Relaxed structures from a DFT study of Cl substituting for Al at the coincidence interface of Al3Sc(111) with Ti-terminated TiN(111)

They can include metastable forms and reference structures, such as a clean host or a free molecule. Learned potentials proposed many of the starting structures, and made any amorphous part.

A periodic cell (Al53ClN36Sc18Ti48), relaxed in r2SCAN with the first 36 atoms held:
156
Lattice="8.6688 5.0049 0 -8.6688 5.0049 0 0 0 23.9776" pbc="T T T"
N -1.446 0.846 19.349
N 1.444 0.838 19.344
N -2.883 3.336 19.349
N -0.008 3.336 19.349
N 2.896 3.336 19.349
N 5.771 3.336 19.349
N -1.446 5.843 19.344
N 4.334 5.843 19.344
N -4.335 5.851 19.349
N 1.444 5.851 19.349
N 0.007 8.341 19.349
N 2.882 8.341 19.349
Ti 0.006 0.008 20.512
Ti 1.444 2.498 20.512
Ti -5.787 5.013 20.512
Ti -2.884 5.012 20.512
Ti -0.008 5.012 20.512
Ti 2.896 5.012 20.512
Ti 5.772 5.012 20.512
Ti -1.446 7.503 20.512
Ti 4.334 7.503 20.512
Ti -1.446 2.506 20.576
Ti 4.334 2.506 20.576
Ti 1.444 7.511 20.576
Al 0.046 1.645 22.808
Al 2.842 1.645 22.808
Al -7.225 4.228 22.808
Al -1.446 4.228 22.808
Al 4.334 4.228 22.808
Al -2.844 6.65 22.808
Al -0.047 6.65 22.808
Al 5.732 6.65 22.808
Al 2.936 6.65 22.808
Sc -4.335 4.174 23
Sc 1.444 4.174 23
Sc 7.223 4.174 23
Al 0.012 0.02 1.29
Sc -1.453 2.509 1.276
Al 1.436 2.486 1.29
Sc 4.327 2.51 1.274
Al -5.806 5.024 1.291
Al -2.88 5.025 1.29
Al -0.027 5.024 1.287
Al 2.9 5.026 1.29
Al 5.753 5.023 1.292
Al -1.454 7.492 1.29
Sc 1.438 7.516 1.275
Al 4.326 7.49 1.29
Sc 1.427 0.847 3.64
Sc -1.46 5.851 3.634
Sc 4.319 5.853 3.641
Al -1.464 0.848 3.656
Al -2.903 3.347 3.658
Al -0.023 3.346 3.653
Al 2.881 3.345 3.656
Al 5.758 3.345 3.659
Al -5.797 3.352 3.658
Al -4.349 5.859 3.657
Al 1.429 5.86 3.652
Al -0.012 8.353 3.658
Al -2.909 1.686 6.016
Al -0.022 1.685 6.018
Al 2.879 1.694 6.008
Al -7.245 4.186 6.016
Sc -4.361 4.188 6.035
Al -1.475 4.184 6.006
Sc 1.408 4.197 5.998
Al 4.31 4.174 6.009
Sc 7.2 4.192 6.035
Al -2.917 6.694 6.007
Al -0.022 6.7 6.005
Al 2.868 6.691 6.017
Al 1.408 2.556 8.332
Al 2.832 5.017 8.332
Al -4.356 2.539 8.396
Sc -1.467 2.514 8.391
Sc 4.318 2.516 8.417
Al -5.79 5.036 8.392
Al -2.929 5.002 8.367
Al -0.029 5.026 8.353
Al 5.751 5.006 8.392
Al 8.632 5.014 8.396
Sc 1.429 7.53 8.39
Al -1.458 7.553 8.367
Sc -1.502 5.877 10.642
Sc 1.462 0.944 10.659
Sc 4.253 5.778 10.66
Al -0.12 3.419 10.828
Al 1.318 5.911 10.828
Al -2.958 3.332 10.863
Al -5.767 3.37 10.859
Al -4.296 5.701 10.858
Al 7.206 5.819 10.857
Al -2.746 8.386 10.858
Al -0.025 8.41 10.863
Cl 2.871 3.352 11.403
Ti -1.445 2.502 13.11
Ti -4.321 7.504 13.128
Ti 1.448 7.514 13.111
Ti -0.003 0.011 13.155
Ti -4.341 2.506 13.156
Ti 1.442 2.521 13.197
Ti -5.776 4.995 13.17
Ti -2.889 4.995 13.17
Ti -0.005 5.012 13.166
Ti 2.876 5.006 13.197
Ti 5.794 5.013 13.169
Ti -1.432 7.518 13.169
N -2.884 1.677 14.333
N -0.009 1.675 14.336
N 2.9 1.675 14.34
N -4.332 4.171 14.334
N -1.444 4.163 14.333
N 1.442 4.176 14.349
N 4.338 4.165 14.339
N 7.228 4.175 14.334
N -2.882 6.672 14.331
N 0.011 6.682 14.333
N 2.883 6.684 14.336
N 1.443 9.173 14.333
Ti 1.448 0.835 15.561
Ti -5.772 3.342 15.566
Ti -2.891 3.34 15.565
Ti 0 3.342 15.568
Ti 2.89 3.34 15.587
Ti -4.331 5.839 15.564
Ti -1.438 5.838 15.558
Ti 1.444 5.841 15.568
Ti 4.337 5.84 15.561
Ti 7.226 5.836 15.565
Ti -2.884 8.343 15.564
Ti -0.001 8.346 15.565
N 0.001 0.004 16.84
N -4.334 2.505 16.84
N -1.445 2.506 16.842
N 1.445 2.505 16.844
N 4.337 2.505 16.842
N -5.777 5.006 16.842
N -2.889 5.007 16.841
N 0.001 5.008 16.845
N 2.89 5.008 16.844
N 5.782 5.008 16.842
N -1.443 7.512 16.841
N 1.445 7.511 16.842
Ti -2.892 1.672 18.117
Ti 0.002 1.672 18.116
Ti 2.889 1.669 18.12
Ti -7.225 4.177 18.117
Ti -4.335 4.174 18.122
Ti -1.446 4.178 18.119
Ti 1.444 4.176 18.124
Ti 4.336 4.177 18.12
Ti 7.224 4.175 18.122
Ti -2.888 6.677 18.115
Ti -0.004 6.676 18.118
Ti 2.891 6.675 18.116

A periodic cell (Al53ClN36Sc18Ti48), relaxed in r2SCAN with the first 36 atoms held:
156
Lattice="8.6688 5.0049 0 -8.6688 5.0049 0 0 0 23.9776" pbc="T T T"
N -1.446 0.846 19.349
N 1.444 0.838 19.344
N -2.883 3.336 19.349
N -0.008 3.336 19.349
N 2.896 3.336 19.349
N 5.771 3.336 19.349
N -1.446 5.843 19.344
N 4.334 5.843 19.344
N -4.335 5.851 19.349
N 1.444 5.851 19.349
N 0.007 8.341 19.349
N 2.882 8.341 19.349
Ti 0.006 0.008 20.512
Ti 1.444 2.498 20.512
Ti -5.787 5.013 20.512
Ti -2.884 5.012 20.512
Ti -0.008 5.012 20.512
Ti 2.896 5.012 20.512
Ti 5.772 5.012 20.512
Ti -1.446 7.503 20.512
Ti 4.334 7.503 20.512
Ti -1.446 2.506 20.576
Ti 4.334 2.506 20.576
Ti 1.444 7.511 20.576
Al 0.046 1.645 22.808
Al 2.842 1.645 22.808
Al -7.225 4.228 22.808
Al -1.446 4.228 22.808
Al 4.334 4.228 22.808
Al -2.844 6.65 22.808
Al -0.047 6.65 22.808
Al 5.732 6.65 22.808
Al 2.936 6.65 22.808
Sc -4.335 4.174 23
Sc 1.444 4.174 23
Sc 7.223 4.174 23
Al 0.008 0.031 1.289
Sc -1.462 2.51 1.274
Al 1.432 2.497 1.297
Sc 4.322 2.514 1.277
Al -5.809 5.03 1.296
Al -2.885 5.029 1.292
Al -0.029 5.027 1.293
Al 2.889 5.024 1.298
Al 5.746 5.025 1.295
Al -1.459 7.497 1.291
Sc 1.433 7.525 1.274
Al 4.315 7.489 1.288
Al -2.939 3.347 3.636
Sc -1.474 5.862 3.639
Al -0.029 8.387 3.635
Al -1.47 0.877 3.671
Sc 1.422 0.867 3.652
Al -0.016 3.361 3.655
Al 2.859 3.359 3.671
Al 5.737 3.352 3.671
Al 1.42 5.85 3.655
Al -4.364 5.875 3.671
Sc 4.298 5.85 3.651
Al 2.844 8.351 3.673
Al -1.565 4.131 5.883
Al -0.019 6.805 5.885
Al -0.023 1.72 6.046
Al 2.875 1.704 6.018
Al -7.255 4.206 6.037
Sc -4.382 4.181 6.041
Al 4.301 4.175 6.018
Sc 7.196 4.218 6.041
Al 2.838 6.677 6.044
Al 5.737 6.693 6.035
Sc 1.377 4.217 6.119
Al -2.901 6.686 6.05
Cl -0.202 5.118 8.196
Al -0.032 0.034 8.398
Al 1.487 2.467 8.427
Sc 4.323 2.514 8.418
Sc -1.418 2.618 8.411
Al -5.844 4.989 8.391
Al -3.127 4.994 8.422
Al 2.947 4.995 8.426
Al 5.767 5.076 8.393
Sc 1.361 7.434 8.411
Al 4.293 7.527 8.399
Al -1.547 7.727 8.421
Sc -1.38 5.808 10.534
Sc 1.438 0.833 10.696
Sc 4.338 5.855 10.696
Al 0.081 3.325 10.939
Al -5.735 3.38 10.855
Al -2.899 3.394 10.866
Al 2.865 3.357 10.895
Al -4.316 5.801 10.894
Al 1.5 5.783 10.938
Al 7.213 5.785 10.855
Al -0.049 8.329 10.866
Al -2.843 8.353 10.894
Ti -1.444 2.49 13.119
Ti -4.327 7.507 13.128
Ti 1.46 7.519 13.119
Ti -4.323 2.513 13.162
Ti 1.452 2.509 13.189
Ti -5.762 5.007 13.172
Ti -2.881 5.003 13.162
Ti 0.011 5.003 13.153
Ti 2.892 5.002 13.189
Ti 5.789 4.995 13.172
Ti -1.434 7.507 13.162
Ti -0.001 10.001 13.162
N -2.881 1.669 14.335
N -0.003 1.669 14.337
N -7.217 4.169 14.334
N -4.325 4.173 14.334
N -1.438 4.161 14.328
N 1.445 4.174 14.342
N 4.343 4.162 14.342
N -5.764 6.676 14.343
N -2.887 6.676 14.328
N 0.015 6.678 14.329
N 2.891 6.681 14.337
N -1.439 9.172 14.334
Ti -1.439 0.831 15.565
Ti -5.77 3.338 15.565
Ti -2.889 3.338 15.564
Ti 0.004 3.341 15.565
Ti 2.893 3.338 15.574
Ti -7.221 5.838 15.564
Ti -4.326 5.837 15.565
Ti -1.439 5.839 15.555
Ti 1.446 5.838 15.565
Ti 4.339 5.841 15.564
Ti -2.881 8.341 15.565
Ti 0.002 8.345 15.564
N 0.002 0.001 16.843
N -4.331 2.506 16.843
N -1.443 2.503 16.841
N 1.446 2.505 16.844
N 4.338 2.504 16.844
N -5.775 5.007 16.842
N -2.885 5.007 16.841
N 0.002 5.007 16.841
N 2.891 5.008 16.844
N 5.782 5.005 16.842
N -1.441 7.508 16.841
N 1.448 7.511 16.841
Ti -2.891 1.671 18.118
Ti 0.002 1.67 18.118
Ti 2.889 1.67 18.119
Ti -7.224 4.176 18.119
Ti -4.333 4.174 18.121
Ti -1.444 4.176 18.117
Ti 1.445 4.175 18.123
Ti 4.335 4.176 18.12
Ti 7.225 4.174 18.122
Ti -2.887 6.676 18.118
Ti -0.001 6.675 18.118
Ti 2.893 6.676 18.118

A slab (Al53ClN36Sc18Ti48, net moment 6.6 μB), relaxed in r2SCAN with the first 36 atoms held:
156
Lattice="8.6688 5.0049 0 -8.6688 5.0049 0 0 0 34.71" pbc="T T F"
N -1.446 0.846 12.681
N 1.444 0.838 12.676
N -2.883 3.336 12.681
N -0.008 3.336 12.681
N 2.896 3.336 12.681
N 5.771 3.336 12.681
N -1.446 5.843 12.676
N 4.333 5.843 12.676
N -4.336 5.851 12.681
N 1.444 5.851 12.681
N 0.006 8.341 12.681
N 2.881 8.341 12.681
Ti 0.006 0.007 13.844
Ti 1.444 2.498 13.844
Ti -5.787 5.012 13.844
Ti -2.884 5.012 13.844
Ti -0.008 5.012 13.844
Ti 2.895 5.012 13.844
Ti 5.772 5.012 13.844
Ti -1.446 7.503 13.844
Ti 4.333 7.503 13.844
Ti -1.446 2.506 13.908
Ti 4.334 2.506 13.908
Ti 1.444 7.511 13.908
Al 0.046 1.645 16.14
Al 2.842 1.645 16.14
Al -7.225 4.228 16.14
Al -1.446 4.228 16.14
Al 4.334 4.228 16.14
Al -2.844 6.65 16.14
Al -0.048 6.65 16.14
Al 5.732 6.65 16.14
Al 2.935 6.65 16.14
Sc -4.336 4.174 16.332
Sc 1.444 4.174 16.332
Sc 7.223 4.174 16.332
Cl 2.89 3.34 4.652
Ti 0.005 0.004 6.503
Ti -1.441 2.509 6.505
Ti 1.439 2.502 6.497
Ti -5.779 4.979 6.505
Ti -2.895 5.008 6.503
Ti -0.024 5.021 6.504
Ti 2.889 5.014 6.496
Ti 5.803 5.021 6.504
Ti -4.329 7.506 6.499
Ti -1.449 7.514 6.503
Ti 1.443 7.504 6.505
Ti 4.336 7.504 6.503
N 2.889 1.67 7.645
N 1.443 4.175 7.645
N 4.335 4.175 7.645
N -2.887 1.673 7.67
N -0.01 1.666 7.665
N -7.225 4.17 7.67
N -4.335 4.17 7.67
N -1.448 4.175 7.67
N 7.227 4.175 7.67
N -2.881 6.671 7.665
N -0.003 6.678 7.67
N 2.889 6.688 7.665
Ti -1.444 0.838 8.898
Ti 1.446 0.843 8.887
Ti -5.78 3.338 8.899
Ti -2.891 3.34 8.896
Ti 0.005 3.339 8.89
Ti 2.889 3.34 8.89
Ti 5.774 3.339 8.89
Ti -4.337 5.847 8.89
Ti -1.447 5.843 8.896
Ti 1.447 5.838 8.89
Ti 4.33 5.838 8.887
Ti -0.001 8.345 8.896
N 0 0.004 10.174
N -4.335 2.505 10.174
N -1.444 2.507 10.176
N 1.446 2.508 10.17
N 4.332 2.507 10.172
N -5.779 5.007 10.174
N -2.893 5.008 10.174
N 0 5.008 10.174
N 2.888 5.006 10.17
N 5.78 5.008 10.174
N -1.447 7.513 10.174
N 1.444 7.509 10.176
Ti 2.887 1.671 11.45
Ti 4.333 4.176 11.45
Ti -2.893 1.671 11.452
Ti 0.001 1.672 11.451
Ti -7.225 4.177 11.452
Ti -4.336 4.175 11.454
Ti -1.445 4.176 11.452
Ti 1.444 4.175 11.451
Ti 7.222 4.174 11.454
Ti -2.89 6.676 11.451
Ti -0.002 6.676 11.453
Ti 2.89 6.676 11.451
Al 0.018 0.017 18.608
Sc -1.444 2.507 18.59
Al 1.445 2.485 18.609
Sc 4.333 2.507 18.596
Al -5.797 5.021 18.61
Al -2.873 5.021 18.609
Al -0.018 5.02 18.613
Al 2.906 5.021 18.609
Al 5.762 5.02 18.611
Al -1.446 7.489 18.608
Sc 1.445 7.511 18.589
Al 4.333 7.488 18.607
Al -1.448 0.847 20.98
Sc 1.444 0.844 20.964
Al -5.785 3.344 20.98
Al -2.893 3.344 20.978
Al -0.006 3.342 20.985
Al 2.89 3.344 20.991
Al 5.769 3.344 20.99
Sc -1.452 5.849 20.966
Sc 4.331 5.845 20.965
Al -4.339 5.856 20.988
Al 1.444 5.853 20.984
Al -0.002 8.352 20.978
Al -2.897 1.676 23.337
Al -7.227 4.186 23.339
Al -1.456 4.177 23.332
Al -0.004 6.694 23.332
Al 0.008 1.676 23.352
Al 2.891 1.687 23.356
Sc -4.341 4.179 23.352
Sc 1.433 4.188 23.358
Al 4.328 4.174 23.358
Sc 7.222 4.188 23.353
Al -2.898 6.688 23.365
Al 2.895 6.677 23.353
Sc -1.461 2.509 25.658
Al -5.773 5.024 25.743
Al -2.912 4.991 25.729
Al -0.011 5.02 25.718
Al 5.774 5.007 25.741
Sc 1.441 7.534 25.661
Al -1.435 7.553 25.73
Sc 4.319 2.523 25.769
Al -4.34 2.552 25.767
Al 1.425 2.553 25.753
Al 2.847 5.012 25.757
Al 8.637 5.004 25.766
Sc -1.434 5.847 28.021
Sc 1.486 0.883 28.057
Al -0.043 3.37 28.144
Al -4.278 5.674 28.099
Sc 4.324 5.8 28.057
Al 1.407 5.879 28.147
Al -2.707 8.396 28.102
Al -1.412 0.845 28.223
Al -2.894 3.316 28.203
Al 2.91 8.328 28.224
Al 0.027 8.374 28.198

A slab (Al53ClN36Sc18Ti48, net moment 7.5 μB), relaxed in r2SCAN with the first 36 atoms held:
156
Lattice="8.6688 5.0049 0 -8.6688 5.0049 0 0 0 34.71" pbc="T T F"
N -1.446 0.846 12.681
N 1.444 0.838 12.676
N -2.883 3.336 12.681
N -0.008 3.336 12.681
N 2.896 3.336 12.681
N 5.771 3.336 12.681
N -1.446 5.843 12.676
N 4.333 5.843 12.676
N -4.336 5.851 12.681
N 1.444 5.851 12.681
N 0.006 8.341 12.681
N 2.881 8.341 12.681
Ti 0.006 0.007 13.844
Ti 1.444 2.498 13.844
Ti -5.787 5.012 13.844
Ti -2.884 5.012 13.844
Ti -0.008 5.012 13.844
Ti 2.895 5.012 13.844
Ti 5.772 5.012 13.844
Ti -1.446 7.503 13.844
Ti 4.333 7.503 13.844
Ti -1.446 2.506 13.908
Ti 4.334 2.506 13.908
Ti 1.444 7.511 13.908
Al 0.046 1.645 16.14
Al 2.842 1.645 16.14
Al -7.225 4.228 16.14
Al -1.446 4.228 16.14
Al 4.334 4.228 16.14
Al -2.844 6.65 16.14
Al -0.048 6.65 16.14
Al 5.732 6.65 16.14
Al 2.935 6.65 16.14
Sc -4.336 4.174 16.332
Sc 1.444 4.174 16.332
Sc 7.223 4.174 16.332
Ti 0 0.002 6.499
Ti -4.335 2.505 6.499
Ti -1.445 2.505 6.501
Ti 1.445 2.505 6.499
Ti 4.334 2.505 6.501
Ti -5.78 5.007 6.499
Ti -2.89 5.007 6.499
Ti 0 5.007 6.499
Ti 2.889 5.007 6.499
Ti 5.779 5.007 6.499
Ti -1.445 7.51 6.499
Ti 1.445 7.51 6.501
N -2.89 1.672 7.662
N -0.001 1.672 7.662
N 2.889 1.672 7.662
N -7.225 4.174 7.662
N -4.335 4.174 7.662
N -1.445 4.174 7.662
N 1.444 4.174 7.662
N 4.334 4.174 7.662
N 7.223 4.174 7.662
N -2.89 6.676 7.662
N 0 6.676 7.662
N 2.889 6.677 7.662
Ti -1.446 0.837 8.893
Ti 1.444 0.837 8.891
Ti -5.78 3.34 8.893
Ti -2.891 3.34 8.893
Ti 0 3.34 8.893
Ti 2.889 3.34 8.893
Ti 5.779 3.34 8.893
Ti -4.335 5.842 8.893
Ti -1.445 5.842 8.891
Ti 1.444 5.842 8.893
Ti 4.334 5.842 8.891
Ti -0.001 8.345 8.893
N -0.002 0.003 10.173
N -4.335 2.507 10.173
N -1.446 2.506 10.175
N 1.444 2.507 10.173
N 4.334 2.506 10.175
N -5.779 5.008 10.173
N -2.891 5.008 10.173
N 0 5.008 10.173
N 2.888 5.008 10.173
N 5.779 5.008 10.173
N -1.446 7.512 10.173
N 1.444 7.511 10.175
Ti -2.892 1.671 11.452
Ti 0 1.671 11.452
Ti 2.887 1.671 11.452
Ti -7.225 4.176 11.452
Ti -4.336 4.175 11.453
Ti -1.446 4.176 11.451
Ti 1.444 4.175 11.453
Ti 4.333 4.176 11.452
Ti 7.223 4.175 11.453
Ti -2.889 6.676 11.451
Ti -0.002 6.676 11.452
Ti 2.89 6.676 11.451
Al 0.018 0.017 18.607
Sc -1.444 2.508 18.592
Al 1.444 2.483 18.609
Sc 4.332 2.506 18.593
Al -5.796 5.02 18.612
Al -2.874 5.02 18.608
Al -0.017 5.019 18.612
Al 2.906 5.02 18.611
Al 5.761 5.02 18.611
Al -1.447 7.487 18.604
Sc 1.445 7.51 18.589
Al 4.333 7.487 18.607
Al -1.447 0.85 20.98
Sc 1.441 0.841 20.967
Al -5.781 3.341 20.98
Al -2.889 3.343 20.982
Al -0.005 3.341 20.987
Al 2.888 3.342 20.987
Al 5.769 3.341 20.983
Sc -1.452 5.845 20.96
Sc 4.334 5.846 20.968
Al -4.339 5.852 20.985
Al 1.444 5.851 20.986
Al -0.002 8.349 20.971
Al -7.229 4.178 23.335
Al -1.449 4.166 23.336
Al 4.328 4.171 23.348
Sc 7.219 4.183 23.333
Al -0.007 6.686 23.325
Al -2.887 1.673 23.356
Al 0.007 1.673 23.363
Al 2.891 1.678 23.351
Sc -4.339 4.175 23.354
Sc 1.44 4.18 23.364
Al -2.892 6.68 23.353
Al 2.9 6.674 23.353
Sc -1.415 2.499 25.728
Sc 4.319 2.506 25.736
Al -5.775 5.021 25.744
Al -2.901 4.974 25.719
Al 5.763 4.995 25.726
Al -0.013 5.053 25.675
Sc 1.442 7.54 25.653
Al -1.448 7.564 25.715
Al -0.025 9.988 25.733
Al -4.332 2.547 25.777
Al 1.447 2.551 25.772
Al 2.84 5.004 25.761
Sc -1.451 5.845 27.995
Sc 1.445 0.855 28.097
Al -0.011 3.487 28.141
Al -4.29 5.659 28.072
Al 7.145 5.724 28.086
Sc 4.284 5.78 28.058
Al 1.374 5.943 28.135
Al -2.776 8.338 28.095
Al -2.88 3.3 28.233
Al 2.91 8.311 28.215
Al -0.024 8.355 28.178
Cl 1.048 2.446 29.949

A slab (Al53ClN36Sc18Ti48, net moment 7.5 μB), relaxed in r2SCAN with the first 36 atoms held:
156
Lattice="8.6688 5.0049 0 -8.6688 5.0049 0 0 0 34.71" pbc="T T F"
N -1.446 0.846 12.681
N 1.444 0.838 12.676
N -2.883 3.336 12.681
N -0.008 3.336 12.681
N 2.896 3.336 12.681
N 5.771 3.336 12.681
N -1.446 5.843 12.676
N 4.333 5.843 12.676
N -4.336 5.851 12.681
N 1.444 5.851 12.681
N 0.006 8.341 12.681
N 2.881 8.341 12.681
Ti 0.006 0.007 13.844
Ti 1.444 2.498 13.844
Ti -5.787 5.012 13.844
Ti -2.884 5.012 13.844
Ti -0.008 5.012 13.844
Ti 2.895 5.012 13.844
Ti 5.772 5.012 13.844
Ti -1.446 7.503 13.844
Ti 4.333 7.503 13.844
Ti -1.446 2.506 13.908
Ti 4.334 2.506 13.908
Ti 1.444 7.511 13.908
Al 0.046 1.645 16.14
Al 2.842 1.645 16.14
Al -7.225 4.228 16.14
Al -1.446 4.228 16.14
Al 4.334 4.228 16.14
Al -2.844 6.65 16.14
Al -0.048 6.65 16.14
Al 5.732 6.65 16.14
Al 2.935 6.65 16.14
Sc -4.336 4.174 16.332
Sc 1.444 4.174 16.332
Sc 7.223 4.174 16.332
Ti 0 0.002 6.499
Ti -4.335 2.505 6.499
Ti -1.445 2.505 6.501
Ti 1.445 2.505 6.499
Ti 4.334 2.505 6.501
Ti -5.78 5.007 6.499
Ti -2.89 5.007 6.499
Ti 0 5.007 6.499
Ti 2.889 5.007 6.499
Ti 5.779 5.007 6.499
Ti -1.445 7.51 6.499
Ti 1.444 7.51 6.501
N -2.89 1.672 7.663
N -0.001 1.672 7.663
N 2.889 1.672 7.663
N -7.225 4.174 7.663
N -4.335 4.174 7.662
N -1.445 4.174 7.663
N 1.444 4.174 7.662
N 4.334 4.174 7.663
N 7.223 4.174 7.662
N -2.89 6.676 7.663
N -0.001 6.677 7.663
N 2.889 6.677 7.663
Ti -1.446 0.837 8.893
Ti 1.444 0.837 8.891
Ti -5.78 3.34 8.893
Ti -2.891 3.34 8.894
Ti 0 3.34 8.893
Ti 2.889 3.34 8.893
Ti 5.779 3.34 8.893
Ti -4.335 5.842 8.893
Ti -1.445 5.842 8.891
Ti 1.444 5.842 8.893
Ti 4.334 5.842 8.891
Ti -0.001 8.345 8.894
N -0.002 0.003 10.173
N -4.335 2.507 10.173
N -1.446 2.506 10.175
N 1.444 2.507 10.173
N 4.334 2.506 10.175
N -5.779 5.008 10.173
N -2.891 5.008 10.173
N 0 5.008 10.173
N 2.888 5.008 10.173
N 5.779 5.008 10.173
N -1.446 7.512 10.173
N 1.444 7.511 10.175
Ti -2.892 1.671 11.452
Ti 0 1.671 11.452
Ti 2.887 1.671 11.452
Ti -7.225 4.176 11.452
Ti -4.336 4.175 11.453
Ti -1.446 4.176 11.452
Ti 1.444 4.175 11.453
Ti 4.333 4.176 11.452
Ti 7.223 4.175 11.453
Ti -2.889 6.676 11.451
Ti -0.002 6.676 11.452
Ti 2.89 6.676 11.452
Al 0.016 0.016 18.609
Sc -1.445 2.508 18.591
Al 1.444 2.484 18.608
Sc 4.333 2.506 18.596
Al -5.798 5.021 18.61
Al -2.873 5.022 18.608
Al -0.018 5.02 18.609
Al 2.907 5.021 18.609
Al 5.761 5.022 18.61
Al -1.447 7.489 18.607
Sc 1.445 7.511 18.589
Al 4.332 7.489 18.608
Al -1.448 0.846 20.98
Sc 1.442 0.844 20.967
Al -5.783 3.346 20.981
Al -2.894 3.346 20.982
Al -0.007 3.341 20.985
Al 2.891 3.341 20.991
Al 5.771 3.341 20.986
Sc -1.45 5.848 20.961
Al 1.445 5.849 20.98
Sc 4.334 5.845 20.966
Al -4.34 5.852 20.989
Al -0.002 8.351 20.976
Al -2.894 1.676 23.34
Al -7.233 4.188 23.339
Al -1.457 4.177 23.333
Sc 7.222 4.188 23.348
Al -2.899 6.689 23.346
Al -0.007 6.685 23.322
Al 2.895 6.674 23.345
Al 0.005 1.677 23.36
Al 2.885 1.683 23.362
Sc -4.351 4.186 23.368
Sc 1.436 4.18 23.354
Al 4.329 4.174 23.355
Sc 1.435 7.515 25.63
Sc -1.472 2.515 25.676
Sc 4.337 2.516 25.747
Al -2.893 5.002 25.696
Al -0.001 5.01 25.698
Al 5.786 5.001 25.744
Al -1.431 7.546 25.711
Al -4.354 2.525 25.754
Al 1.43 2.538 25.772
Al -5.766 5.024 25.813
Al 2.85 4.987 25.752
Al 8.644 5 25.776
Sc -1.427 5.84 27.992
Sc 1.472 0.878 28.149
Al -0.07 3.364 28.138
Sc 4.321 5.774 28.052
Al 1.406 5.862 28.135
Al 2.897 8.255 28.114
Al -2.702 8.368 28.071
Al -2.939 3.34 28.206
Al -4.236 5.733 28.174
Al 7.225 5.833 28.23
Al 0.024 8.353 28.176
Cl -5.597 6.48 29.944
